Relaxed structures: In0.6875Ga0.3125As/In0.125Al0.3125Ga0.5625As0.5625Sb0.4375 on In0.25Ga0.75As(001)

Each layer is strained to the substrate's lattice, and an alloy is one quasirandom cell.

Bulk In0.6875Ga0.3125As, strained in its (001) plane (16 As, 5 Ga and 11 In atoms), relaxed in r2SCAN+rVV10:
32
Lattice="8.1459 0 0 0 8.1459 0 0 0 12.3001" pbc="T T T"
In 4.088 4.092 0.688
In 8.13 4.095 0.684
Ga 4.092 8.124 0.683
In 8.133 8.122 0.682
As 2.147 0 2.179
As 6.004 8.133 2.205
As 2.036 4.071 2.258
As 6.11 4.079 2.284
In 2.079 2.026 3.844
In 2.082 6.118 3.838
In 6.071 6.117 3.844
In 6.068 2.025 3.851
As 0.001 2.023 5.406
As 8.141 6.123 5.38
As 4.073 2.136 5.532
As 4.087 6.015 5.505
Ga 4.092 4.093 7.012
In 8.124 4.089 6.999
In 4.093 8.134 7
In 8.12 8.131 6.999
As 2.137 4.168 8.482
As 2.034 8.052 8.548
As 6.105 0.004 8.636
As 6.006 4.072 8.571
In 2.069 2.045 9.994
Ga 6.067 2.038 10.003
Ga 2.074 6.107 9.986
Ga 6.076 6.109 9.994
As 0.005 6.095 11.326
As 8.046 2.049 11.415
As 4.073 6.195 11.442
As 4.162 1.945 11.531

A superlattice of the two layers (8 Al, 36 As, 20 Ga, 20 In and 12 Sb atoms), relaxed in r2SCAN:
96
Lattice="8.1459 0 0 0 8.1459 0 0 0 36.602" pbc="T T T"
Ga 4.096 0.088 0.718
In 8.127 0.088 0.748
In 0.011 3.98 0.73
In 4.064 4.013 0.75
As 2.153 0.041 2.216
As 5.995 0.062 2.247
As 2.032 4.049 2.327
As 6.116 4.032 2.302
In 2.08 6.136 3.847
In 6.075 6.121 3.807
In 2.083 2.024 3.919
In 6.064 2.043 3.936
As 8.129 6.133 5.372
As 0.004 2.027 5.461
As 4.101 6.018 5.492
As 4.069 2.142 5.592
Ga 4.094 4.115 7.028
In 8.122 4.111 7.009
In 4.096 8.119 7.012
In 8.113 8.119 7.018
As 2.137 4.18 8.482
As 6.1 0.001 8.646
As 6.005 4.081 8.576
As 2.035 8.049 8.551
Ga 6.065 2.041 9.999
In 2.072 2.051 9.984
Ga 2.074 6.107 9.983
Ga 6.076 6.11 9.994
As 0.007 6.087 11.304
As 8.048 2.058 11.399
As 4.071 6.194 11.427
As 4.161 1.946 11.528
In 8.142 8.117 12.935
In 4.094 4.101 12.973
In 8.122 4.102 12.969
Ga 4.086 8.113 12.965
As 2.13 8.125 14.447
As 6.023 8.098 14.448
As 2.035 4.082 14.525
As 6.109 4.105 14.574
In 6.088 1.996 16.048
In 2.061 2.021 16.073
In 2.05 6.11 16.121
In 6.099 6.137 16.151
As 8.134 2.038 17.647
As 4.089 2.041 17.704
As 0.005 6.104 17.738
As 4.071 6.085 17.775
Ga 0.004 0.035 19.032
Al 4.072 0.017 19.055
Al 4.157 4.036 19.13
Ga 8.083 4.033 19.105
Sb 6.135 0.014 20.63
Sb 2.014 0.053 20.647
As 6.124 4.011 20.592
Sb 2.029 4.02 20.669
Ga 6.146 5.977 22.026
Ga 6.143 2.116 22.173
Al 1.995 6.123 22.176
Ga 1.998 2.024 22.341
As 4.129 2.003 23.576
Sb 4.127 6.164 23.631
As 8.08 2.072 23.716
Sb 8.085 6.068 23.747
Ga 4.211 0.137 25.121
Ga 8.006 0.105 25.17
In 4.09 3.962 25.254
Ga 8.103 3.963 25.281
Sb 2.052 0.119 26.59
As 6.091 0.058 26.695
As 1.94 3.911 26.692
As 6.183 4.038 26.788
Al 6.059 6.131 28.07
Ga 6.13 2.034 28.182
In 2.107 6.016 28.167
Al 2.013 2.109 28.287
As 4.109 2.076 29.586
As 8.107 2.075 29.654
As 4.222 6.066 29.679
Sb 8.037 6.102 29.766
Al 4.106 0.032 30.94
Ga 8.129 0.154 31.127
Al 4.208 4.028 31.088
Ga 8.016 3.946 31.245
Sb 2.089 0.069 32.596
Sb 2.079 4.006 32.637
Sb 6.067 0.061 32.652
As 6.053 3.97 32.71
Ga 6.081 6.016 34.041
Al 2.045 6.129 34.118
Ga 2.086 2.018 34.325
Ga 6.064 2.076 34.299
As 8.144 2.036 35.622
Sb 8.109 6.103 35.626
Sb 4.092 6.19 35.703
As 4.08 1.974 35.764
